Relaxed surfaces of NiPt2Th3 (Cmcm)

Miller indices refer to the conventional cell with roughly a = 11.6 Å, b = 11.0 Å, c = 4.4 Å. A slab's termination, or an adsorbate's site, needn't be the most stable one. Unless it was free, the lattice is the bulk crystal's, which may come from another functional.

A (010) slab (4 Ni, 8 Pt and 12 Th atoms), relaxed in r2SCAN:
24
Lattice="4.3955 0 0 0 11.5967 0 0 0 24.3037" pbc="T T F"
Th 1.099 0 7.807
Th 1.099 3.944 7.9
Th 1.099 7.652 7.9
Pt 3.297 1.962 8.328
Pt 3.297 9.635 8.328
Ni 3.297 5.798 8.642
Ni 1.099 5.798 10.287
Pt 1.099 1.958 10.379
Pt 1.099 9.639 10.379
Th 3.297 0 10.851
Th 3.297 3.941 10.857
Th 3.297 7.656 10.857
Th 1.099 1.858 13.447
Th 1.099 9.739 13.447
Th 1.099 5.798 13.453
Pt 3.297 3.84 13.925
Pt 3.297 7.756 13.925
Ni 3.297 0 14.017
Ni 1.099 0 15.662
Pt 1.099 3.836 15.975
Pt 1.099 7.76 15.975
Th 3.297 1.854 16.404
Th 3.297 9.743 16.404
Th 3.297 5.798 16.497

A (311) slab (8 Ni, 16 Pt and 24 Th atoms), relaxed in r2SCAN:
48
Lattice="9.1795 0 0 4.4598 11.0605 0 0 0 24.9773" pbc="T T F"
Th 8.209 5.114 8.027
Pt 10.242 7.235 8.021
Th 3.595 8.807 8.002
Th 3.587 1.459 8.063
Pt 5.709 3.549 8.059
Ni 5.599 10.976 8.176
Th 7.627 1.37 8.572
Th 7.458 8.79 8.571
Th 2.927 4.995 8.666
Pt 5.478 6.654 8.672
Pt 10.036 10.348 8.66
Ni 10.242 2.866 8.844
Ni 3.226 2.574 10.587
Pt 12.365 9.826 10.635
Th 1.297 0.332 10.725
Pt 7.793 6.13 10.661
Th 5.75 3.975 10.826
Th 10.34 7.654 10.772
Th 5.082 0.242 11.342
Th 9.723 3.904 11.32
Th 4.984 7.541 11.414
Pt 7.679 1.699 11.469
Ni 3.123 5.314 11.492
Pt 7.58 9.064 11.491
Pt 0.839 1.516 13.486
Ni 5.296 5.266 13.485
Pt 9.919 8.881 13.508
Th 3.435 3.039 13.564
Th 12.517 10.338 13.635
Th 7.875 6.675 13.658
Th 7.258 2.925 14.205
Th 2.669 6.605 14.151
Pt 5.234 0.754 14.342
Pt 9.805 4.449 14.317
Th 7.122 10.247 14.252
Ni 5.193 8.005 14.39
Ni 7.356 7.713 16.133
Pt 7.562 0.232 16.317
Pt 2.941 3.926 16.305
Th 5.492 5.584 16.311
Th 0.96 1.79 16.406
Th 9.972 9.21 16.405
Ni 7.28 10.664 16.802
Pt 11.889 7.031 16.919
Th 4.832 9.121 16.915
Th 4.824 1.772 16.976
Pt 7.356 3.344 16.956
Th 9.39 5.466 16.95

A (130) slab (6 Ni, 12 Pt and 18 Th atoms), relaxed in r2SCAN:
36
Lattice="4.3955 0 0 0 18.2732 0 0 0 25.8587" pbc="T T F"
Th 3.297 5.208 8.057
Pt 1.099 6.964 8.321
Th 1.099 17.039 8.584
Th 3.297 8.841 8.902
Ni 3.297 15.327 9.073
Pt 1.099 10.766 9.292
Pt 3.297 0.456 9.498
Th 1.099 2.458 9.719
Th 3.297 12.674 9.987
Ni 1.099 14.606 10.397
Pt 3.297 4.218 10.783
Th 1.099 6.278 11.09
Th 3.297 16.201 11.451
Pt 1.099 18.252 11.494
Ni 3.297 7.929 12.014
Th 1.099 9.87 11.956
Th 3.297 1.647 12.727
Pt 1.099 3.581 12.935
Pt 3.297 11.641 12.924
Th 1.099 13.576 13.132
Ni 1.099 7.293 13.844
Th 3.297 5.352 13.902
Pt 3.297 15.243 14.364
Th 1.099 17.295 14.407
Th 3.297 8.944 14.769
Pt 1.099 11.004 15.075
Ni 3.297 0.616 15.462
Th 1.099 2.548 15.872
Th 3.297 12.764 16.14
Pt 1.099 14.766 16.361
Pt 3.297 4.456 16.567
Ni 1.099 18.168 16.786
Th 1.099 6.382 16.956
Th 3.297 16.456 17.274
Pt 3.297 8.258 17.538
Th 1.099 10.015 17.802

A (201) slab (6 Ni, 12 Pt and 18 Th atoms), relaxed in r2SCAN:
36
Lattice="9.1795 0 0 -2.3551 8.8723 0 0 0 25.6388" pbc="T T F"
Th 7.496 3.174 8.1
Pt 0.072 5.383 8.185
Th 6.859 6.886 8.563
Ni 5.171 4.536 8.764
Pt 7.243 0.182 8.995
Th 3.025 6.439 9.016
Th 4.661 1.536 9.578
Pt 0.56 8.056 9.646
Th 0.967 1.281 10.142
Ni 2.789 3.737 10.289
Pt 7.586 2.602 10.844
Th 0.255 4.994 10.922
Th 5.444 4.707 11.331
Pt -1.813 7.13 11.369
Ni 2.887 6.053 11.825
Th 4.802 8.474 11.818
Pt 5.196 1.716 12.532
Th 1.032 8.209 12.567
Pt 0.786 0.744 13.107
Th 2.594 3.123 13.072
Th 8.004 2.858 13.82
Ni 0.739 5.279 13.814
Pt 5.439 4.202 14.27
Th 7.362 6.625 14.307
Th 3.371 6.338 14.717
Pt 5.219 8.73 14.795
Ni 0.837 7.595 15.35
Th 5.014 1.179 15.497
Pt 3.066 3.277 15.992
Th 1.32 0.924 16.06
Pt 7.918 2.278 16.644
Th 0.601 4.893 16.623
Ni -1.545 6.796 16.874
Th 5.947 4.447 17.076
Pt 3.554 5.949 17.453
Th 5.31 8.158 17.538
